Relaxed structures: amorphous Si56La36Al8 oxide

A learned potential made each cell by melting and quenching, and DFT then relaxed it at 0 K.

A cell of the glass, with its volume free (Al3La13O64Si20), relaxed in r2SCAN+rVV10:
100
Lattice="11.0764 0 0 0 11.0764 0 0 0 11.0764" pbc="T T T"
La 1.702 2.371 0.041
Si 0.684 7.282 0.401
La 8.714 6.035 0.568
O 1.992 6.188 0.638
O 9.531 8.384 0.559
Si 6.64 2.313 0.689
O 3.632 3.757 0.945
O 1.138 8.744 0.85
O 10.544 1.483 1.063
O 8.199 2.152 1.103
O 6.261 6.202 1.108
La 3.216 9.586 1.398
O 10.931 6.439 1.623
O 0.782 3.895 1.773
Si 1.152 5.422 1.842
O 5.645 2.281 2.01
O 3.163 1.464 2.179
Si 4.095 2.86 2.163
La 10.356 10.138 2.175
O 8.578 4.879 2.508
Si 5.791 6.651 2.561
O 4.163 6.797 2.588
O 1.508 10.725 2.703
O 6.449 8.087 2.935
La 9.892 2.762 3.031
O 1.83 5.79 3.271
Si 2.106 0.957 3.418
O 4.734 10.102 3.371
O 9.295 0.647 3.726
O 3.964 3.362 3.664
O 6.24 5.577 3.745
O 1.035 2.077 3.784
Si 3.016 6.846 3.784
Si 7.772 4.973 3.887
O 2.528 8.342 3.936
O 10.155 8.97 4.088
Si 5.86 9.128 4.066
La 5.296 1.284 4.433
O 7.733 3.418 4.404
O 7.042 10.151 4.457
O 2.997 0.709 4.754
O 8.562 6.055 4.817
La 2.057 3.932 4.967
Al 8.428 11.006 5.028
O 10.693 4.006 5.133
O 3.451 6.019 5.096
O 5.203 8.306 5.308
Si 10.316 8.973 5.67
La 3.138 9.652 5.907
O 7.411 1.107 6.01
O 5.487 3.098 6.026
Al 7.348 3.07 6.112
O 0.716 9.234 6.344
O 9.437 10.259 6.261
La 5.282 5.981 6.438
Si 8.712 6.225 6.424
O 9.875 7.545 6.392
O 5.109 0.15 6.594
Si 10.282 3.832 6.671
O 7.435 4.825 6.672
O 9.053 2.802 6.939
O 3.039 3.348 7.07
O 7.534 7.17 7.137
O 1.63 5.465 7.229
Si 6.433 0.67 7.326
O 9.8 5.293 7.339
O 0.504 3.199 7.481
Al 4.678 2.938 7.747
O 3.129 8.077 7.928
O 2.16 0.01 8.02
La 10.962 0.446 7.989
O 6.398 2.155 8.037
Si 1.876 4.059 7.987
La 0.735 7.402 7.989
O 5.071 4.582 8.432
O 7.104 10.836 8.502
O 5.607 7.8 8.597
Si 7.179 7.411 8.705
O 3.974 1.745 8.933
La 7.753 3.886 8.976
Si 4.183 8.512 9.093
O 4.394 10.12 9.077
Si 3.311 0.294 9.156
O 8.249 8.41 9.288
O 10.494 9.709 9.358
O 2.181 4.103 9.545
O 7.305 6.086 9.605
O 8.538 1.592 9.719
O 10.932 1.863 9.787
Si 7.467 0.381 9.974
O 0.008 6.912 10.077
Si 9.27 9.192 10.258
La 4.511 5.387 10.585
O 3.888 7.956 10.574
O 2.705 0.202 10.683
O 9.473 3.845 10.732
O 8.334 10.412 10.85
O 6.256 0.944 10.89
Si 9.645 2.191 10.907
O 6.348 3.633 10.898

A cell of the glass, with its volume free (Al3La13O64Si20), relaxed in r2SCAN+rVV10:
100
Lattice="11.175 0 0 0 11.175 0 0 0 11.175" pbc="T T T"
O 5.064 1.967 0.038
O 7.166 7.685 0.161
O 1.611 9.519 0.216
O 2.396 2.029 0.447
O 6.54 11.063 0.436
O 1.219 6.993 0.547
O 4.034 8.139 0.481
Si 1.723 5.506 0.712
Si 7.694 0.986 0.954
O 0.496 4.506 1.055
O 5.373 4.349 1.242
O 9.061 4.494 1.151
Si 5.435 2.781 1.435
O 8.839 0.261 1.827
O 6.928 2.135 1.797
O 2.763 5.174 1.947
La 0.192 8.729 1.915
Si 10.334 4.863 2.035
La 5.519 9.162 2.098
O 10.312 6.428 2.513
O 4.804 6.814 2.51
O 4.479 2.315 2.661
La 2.078 2.505 2.657
Si 3.414 6.138 3.079
O 3.895 10.273 3.206
O 1.177 10.835 3.172
O 10.583 3.878 3.302
Si 8.55 10.854 3.345
O 9.305 9.405 3.433
O 6.93 10.73 3.414
O 7.311 5.453 3.489
O 2.201 7.078 3.608
Al 5.776 6.185 3.991
Si 2.582 10.801 4.004
O 4.113 5.423 4.346
La 9.135 7.15 4.428
O 6.108 7.922 4.39
O 9.211 0.602 4.504
O 2.928 1.17 4.493
O 0.212 8.239 4.485
La 5.517 1.117 4.57
O 1.703 3.639 4.687
O 7.245 2.946 4.867
Al 0.042 4.223 4.896
Si 7.442 4.534 4.89
Si 1.302 7.155 5.032
O 0.251 5.923 5.299
O 8.909 5.021 5.424
O 2.232 10.035 5.4
La 10.95 10.269 5.416
O 6.24 5.381 5.649
O 5.399 10.19 5.736
Si 6.037 8.723 5.833
O 2.253 7.39 6.301
O 10.786 3.442 6.428
O 7.562 8.511 6.359
La 8.822 1.843 6.516
La 2.082 2.484 6.575
La 4.19 5.918 6.784
O 0.431 0.892 6.863
O 6.669 1.191 6.907
O 5.034 8.042 6.921
O 4.063 1.181 7.08
O 9.833 7.726 7.091
O 9.175 10.38 7.054
La 3.468 9.793 7.28
Si 8.729 8.889 7.473
La 9.826 5.284 7.644
O 7.783 3.991 7.735
Si 5.444 1.437 7.904
O 2.782 4.436 7.879
O 0.451 9.856 8.122
Si 0.256 0.254 8.349
O 5.483 2.935 8.516
Si 6.521 4.187 8.725
O 5.574 5.523 8.659
O 10.062 1.043 8.867
O 0.699 5.737 8.884
O 8.261 8.659 9.023
O 5.424 0.339 9.138
Si 1.84 4.637 9.163
O 2.947 8.745 9.336
O 1.489 0.686 9.353
O 1.251 3.148 9.41
La 0.538 8.039 9.56
O 9.659 3.571 9.7
O 9.015 6.295 9.937
Si 9.768 2.027 10.156
O 7.041 4.324 10.274
Si 8.516 7.82 10.443
Si 1.344 1.894 10.476
O 2.621 5.094 10.552
Si 5.223 0.445 10.744
Al 8.69 4.698 10.681
O 8.362 1.562 10.781
Si 3.124 9.239 10.888
O 11.02 1.752 11.146
La 5.323 6.083 11.054
O 9.856 8.484 11.122
O 4.04 10.603 11.131

A cell of the glass, with its volume free (Al3La13O64Si20), relaxed in r2SCAN+rVV10:
100
Lattice="11.3326 0 0 0 11.3326 0 0 0 11.3326" pbc="T T T"
O 8.712 5.784 0.291
O 5.588 1.195 0.418
O 2.785 1.244 0.541
Si 10.013 0.336 0.679
La 1.304 3.103 0.685
O 8.426 0.548 0.84
Si 9.835 4.749 0.79
Si 8.195 7.232 0.859
Si 0.706 6.838 0.978
La 2.253 10.292 0.976
O 2.189 6.165 1.125
O 3.903 8.536 1.123
O 10.477 10.204 1.167
O 6.611 6.901 1.263
O 6.29 9.792 1.338
O 11.048 1.36 1.383
O 11.035 5.657 1.562
O 0.563 8.165 1.876
O 9.249 3.914 2.085
O 9.086 7.704 2.103
Si 4.966 9.28 2.107
O 2.902 3.884 2.313
O 4.474 5.955 2.306
Al 10.315 8.936 2.349
Si 2.937 5.489 2.442
La 6.358 0.604 2.562
O 4.176 10.575 2.647
Si 5.871 6.643 2.702
O 1.346 0.022 2.938
Al 11.292 1.327 3.14
O 0.452 3.057 3.087
O 7.091 2.725 3.207
Si 8.684 2.906 3.239
O 5.407 8.152 3.271
O 9.521 1.532 3.531
O 2.145 5.85 3.825
O 6.688 5.952 3.861
O 10.062 9.44 4.011
La 10.626 5.24 4.248
O 7.214 10.629 4.245
Si 1.776 11.252 4.531
La 2.102 3.349 4.566
O 3.057 1.023 4.748
O 8.904 3.709 4.667
O 0.495 0.924 4.949
O 11.19 7.345 4.987
O 2.001 9.83 5.181
Si 10.1 8.508 5.314
La 6.571 3.952 5.379
O 5.591 0.955 5.467
La 5.952 7.61 5.741
Si 6.72 11.027 5.689
O 0.16 3.653 5.795
O 4.677 5.402 5.8
O 8.714 7.704 5.788
La 2.095 7.504 5.854
Si 4.082 1.271 6.032
La 10.022 1.939 6.071
O 4.109 2.947 6.163
O 6.015 9.84 6.497
O 7.892 0.406 6.619
O 7.234 5.822 6.635
O 2.279 4.853 6.671
O 9.931 5.481 6.66
O 10.547 9.27 6.675
Si 3.832 4.515 6.831
Si 8.69 6.439 6.94
O 3.992 8.019 6.891
O 3.493 0.524 7.269
O 7.273 2.768 7.26
Si 7.287 1.316 7.922
O 10.518 0.11 7.957
O 1.097 7.013 8.125
La 0.324 4.677 8.181
Si 10.275 9.828 8.167
La 4.295 9.961 8.226
O 4.336 4.483 8.344
O 10.609 2.557 8.402
O 8.708 6.981 8.447
O 6.086 0.494 8.587
O 8.78 9.675 8.773
O 8.427 1.247 9.129
Si 10.059 1.223 9.089
O 0.092 9.235 9.164
Al 7.896 8.227 9.291
O 6.138 8.522 9.347
Si 1.082 7.95 9.438
Si 3.692 3.931 9.761
O 2.058 3.972 9.759
O 4.131 2.377 9.918
O 2.559 8.458 9.9
O 4.076 10.928 10.441
O 10.543 0.587 10.468
La 6.951 10.829 10.617
O 0.444 7.087 10.722
La 4.528 7.139 10.714
O 4.283 4.947 10.85
Si 4.166 1.144 10.976
O 10.596 3.915 11.014
O 8.208 8.297 11.004

A cell of the glass, with its volume free (Al3La13O64Si20), relaxed in r2SCAN+rVV10:
100
Lattice="11.2083 0 0 0 11.2083 0 0 0 11.2083" pbc="T T T"
O 0.262 4.678 0.031
O 9.335 1.738 0.085
O 3.362 3.936 0.06
O 7.884 6.612 0.277
La 4.058 8.615 0.353
O 1.744 9.25 0.525
Si 7.861 8.16 0.747
O 6.452 8.905 1.066
O 0.069 11.153 1.109
O 3.414 6.338 1.228
O 4.313 11.039 1.227
La 11.207 2.154 1.416
Si 3.292 4.754 1.451
Si 0.347 5.334 1.473
O 2.436 1.616 1.61
O 0.301 6.892 1.711
O 8.789 8.327 2.041
O 7.596 11.18 2.115
O 1.725 4.591 2.158
Si 3.38 0.554 2.399
O 10.37 4.603 2.381
O 6.863 2.433 2.471
O 4.096 3.968 2.666
La 1.547 8.328 2.847
O 4.204 8.438 2.762
Si 7.759 1.252 3.105
Al 5.354 2.82 3.247
O 9.335 1.76 3.322
O 2.492 10.754 3.33
O 4.517 1.247 3.357
Si 8.957 8.059 3.607
La 5.966 10.061 3.565
O 5.454 6.118 3.795
Si 10.148 5.278 3.868
O 9.06 6.464 3.872
Si 4.423 7.37 3.967
O 10.429 8.701 3.961
O 0.366 2.381 4.357
O 2.933 6.814 4.36
O 7.266 0.637 4.547
O 0.371 5.602 4.508
O 7.834 8.748 4.546
La 2.267 4.372 4.593
Si 9.976 2.497 4.663
O 5.939 3.6 4.697
O 9.434 4.058 4.694
Si 5.777 5.143 5.074
O 5.033 8.312 5.154
La 1.402 0.271 5.279
O 1.267 9.02 5.354
O 2.969 2.04 5.642
Si 10.85 8.93 5.553
O 7.004 5.724 5.941
O 10.445 10.446 5.951
O 9.442 2.017 6.098
O 4.416 5.125 6.057
O 10.283 7.705 6.408
La 2.962 7.946 6.732
La 8.309 0.067 6.802
La 7.131 7.93 6.863
La 8.537 4.276 7.094
Si 3.054 1.958 7.236
O 3.386 10.16 7.2
O 6.083 10.441 7.187
O 1.59 1.263 7.644
Al 4.611 4.344 7.62
O 10.434 5.005 7.717
O 1.435 6.512 7.671
Al 10.893 6.677 7.722
O 3.095 3.458 7.824
O 5.093 7.595 7.782
O 4.258 1.185 8.008
Si 4.69 10.732 7.998
O 6.091 3.539 8.089
O 8.764 9.28 8.122
O 7.636 6.226 8.684
O 10.493 1.457 8.846
O 4.213 5.39 8.913
Si 0.869 1.349 9.121
Si 4.562 6.933 9.136
O 8.143 0.494 9.213
O 8.288 3.011 9.223
O 10.317 7.421 9.205
Si 9.598 8.834 9.446
La 1.773 5.031 9.522
Si 6.67 3.249 9.602
O 3.204 7.635 9.585
O 4.856 10.464 9.621
Si 9.126 1.663 9.73
O 1.431 2.61 9.919
O 1.491 0.127 10.038
O 10.758 9.817 10.034
Si 7.069 6.092 10.18
O 5.706 7.057 10.29
O 5.964 2.043 10.385
O 6.625 4.572 10.518
La 3.608 1.663 10.718
O 8.451 8.988 10.669
Si 0.679 10.294 11.107
La 6.878 11.093 11.083

A cell of the glass, with its volume free (Al3La13O66Si21), relaxed in r2SCAN+rVV10:
103
Lattice="11.3549 0 0 0 11.3549 0 0 0 11.3549" pbc="T T T"
O 6.758 4.289 0.087
O 3.613 1.057 0.244
Si 6.058 5.716 0.449
O 7.384 6.68 0.357
La 5.994 2.24 0.541
O 0.512 8.086 0.556
La 0.76 10.65 0.576
La 2.669 6.82 0.656
O 8.963 1.897 0.97
O 4.997 10.487 1.334
O 9.882 10.729 1.44
Si 3.831 0.248 1.626
La 8.795 4.573 1.634
O 7.272 0.049 1.685
Si 8.834 0.503 1.836
O 5.663 5.61 2.079
O 10.823 5.633 2.066
O 7.052 8.755 2.134
O 3.024 8.431 2.19
La 10.26 8.15 2.297
Si 6.318 10.202 2.3
O 2.152 5.538 2.398
O 2.546 10.971 2.354
O 6.756 3.319 2.613
O 4.434 1.382 2.652
O 0.624 9.531 2.909
Si 0.744 5.579 3.094
O 8.359 6.55 3.133
Si 2.23 9.445 3.122
Si 5.797 4.452 3.256
O 8.87 0.939 3.423
O 4.316 3.806 3.493
Si 7.344 7.792 3.46
O 9.356 3.615 3.74
O 5.962 10.456 3.841
Si 3.969 2.309 3.922
O 0.632 4.287 4.131
O 0.344 6.855 4.064
O 11.209 1.767 4.234
O 2.398 2.247 4.238
O 8.458 8.816 4.215
Si 9.605 2.13 4.278
O 6.035 7.528 4.277
Si 0.98 2.826 4.715
O 2.639 9.318 4.674
O 6.237 4.863 4.76
O 4.797 1.76 5.231
La 9.802 5.45 5.373
La 7.321 0.16 5.491
La 4.721 8.654 5.699
O 9.058 1.908 5.779
Si 8.899 8.906 5.816
O 9.382 10.434 5.928
O 9.937 7.74 6.147
La 1.088 7.973 6.077
O 0.764 2.954 6.341
O 2.824 0.4 6.364
Si 6.523 5.037 6.351
Si 4.346 0.848 6.527
O 8.07 4.83 6.618
O 3.145 7.183 6.576
O 7.477 8.824 6.614
O 0.555 10.423 6.675
O 5.309 10.937 6.651
O 0.421 5.564 6.751
O 6.048 6.486 6.931
O 5.455 4.107 7.25
La 10.331 0.691 7.38
Si 1.001 4.227 7.415
Si 1.826 11.036 7.422
O 7.935 0.236 7.846
O 4.517 1.711 7.898
Al 6.836 7.78 7.872
O 2.51 4.191 7.964
O 2.613 9.738 8.089
O 5.283 8.454 8.338
Si 5.439 2.975 8.435
La 3.972 6.102 8.383
O 1.349 0.773 8.509
O 7.005 2.603 8.594
O 0.081 3.773 8.735
Si 7.701 1.205 9.096
O 7.868 7.306 9.152
O 2.401 7.433 9.497
Si 2.011 8.987 9.455
O 0.37 9.134 9.493
O 9.24 1.507 9.589
O 4.69 3.329 9.812
La 5.129 10.148 9.839
La 2.317 2.499 9.927
O 10.936 6.21 9.852
O 6.666 0.69 10.233
Si 0.001 4.704 10.15
Al 10.929 7.823 10.443
Si 7.833 7.885 10.664
O 2.728 9.782 10.672
O 1.484 4.536 10.79
O 6.823 9.124 10.753
O 4.804 6.204 10.939
Al 10.122 2.133 10.973
O 10.2 3.898 11.005
O 0.345 1.435 11.141
O 9.362 8.215 11.14

A cell of the glass, with its volume free (Al3La13O64Si20), relaxed in r2SCAN+rVV10:
100
Lattice="11.2184 0 0 0 11.2184 0 0 0 11.2184" pbc="T T T"
O 1.269 3.899 0.06
O 9.872 4.654 0.121
Si 2.744 3.219 0.177
Si 0.603 8.007 0.173
O 6.519 4.862 0.416
O 2.451 1.612 0.601
O 0.613 6.463 0.71
O 8.453 6.837 0.673
Si 3.579 0.385 0.797
O 7.813 9.353 0.813
O 9.434 0.535 0.915
O 5.023 0.948 0.946
Si 7.239 7.866 1.011
O 3.874 3.804 1.119
La 4.603 6.033 1.277
O 1.349 8.882 1.333
O 7.889 2.638 1.369
Si 8.494 1.327 2.044
La 0.508 0.864 2.112
O 2.884 10.793 2.05
O 3.883 8.231 2.192
La 8.227 4.886 2.296
Si 2.614 9.169 2.309
O 6.712 7.289 2.431
O 7.26 0.467 2.637
O 1.109 2.921 2.833
O 10.258 4.729 3.148
O 9.662 1.52 3.15
O 5.045 5.444 3.59
Si 0.359 4.103 3.765
O 2.098 9.126 3.864
O 10.823 9.93 3.911
O 1.514 5.202 4.123
La 5.619 8.334 4.129
Si 6.952 11.096 4.104
O 5.023 2.324 4.277
O 7.619 3.504 4.309
O 7.921 9.815 4.298
O 1.386 0.478 4.489
O 5.448 10.623 4.478
Si 1.036 10.124 4.69
La 2.782 2.691 4.756
Si 6.451 2.63 4.916
Al 9.489 9.449 4.998
Si 4.624 5.637 5.108
O 7.216 1.092 5.205
O 0.147 3.235 5.162
O 3.939 7.13 5.24
La 9.768 1.669 5.459
O 9.775 7.753 5.453
La 1.68 6.967 5.576
O 3.598 4.643 5.873
O 5.936 5.67 6.121
O 1.11 9.421 6.147
O 6.583 8.249 6.291
O 9.754 10.615 6.299
O 6.058 2.932 6.515
La 5.036 0.284 6.883
O 3.329 1.794 6.885
O 10.951 5.854 6.905
Si 9.722 7.019 6.887
Si 6.69 6.835 6.998
O 8.267 6.305 7.205
O 8.361 2.357 7.523
O 10.824 1.532 7.85
Si 6.803 2.717 7.938
O 1.506 3.94 7.912
O 2.521 6.698 7.874
Si 0.22 4.859 8.143
O 10.154 7.974 8.087
La 11.028 9.971 8.111
La 4.038 4.712 8.194
O 3.115 10.66 8.22
O 10.044 4.017 8.431
Si 9.674 2.455 8.495
O 5.935 6.755 8.457
O 6.066 1.487 8.66
La 1.93 1.63 8.673
O 6.639 3.995 8.899
O 5.557 9.953 9.031
Si 2.714 7.183 9.405
Si 3.964 9.939 9.385
O 0.31 5.67 9.546
Al 6.054 8.244 9.505
O 7.832 8.166 9.519
O 3.923 8.309 9.47
O 9.175 10.64 9.724
O 3.439 3.014 9.901
La 8.152 5.726 9.926
O 9.217 2.024 9.98
O 1.505 8.089 10.016
O 3.329 5.94 10.23
O 0.241 0.58 10.447
Si 9.858 0.622 10.56
Al 8.814 9.131 10.595
O 3.419 10.6 10.752
O 10.456 8.691 10.985
La 6.022 2.697 11.121
Si 0.158 5.114 11.107
O 5.93 7.675 11.208
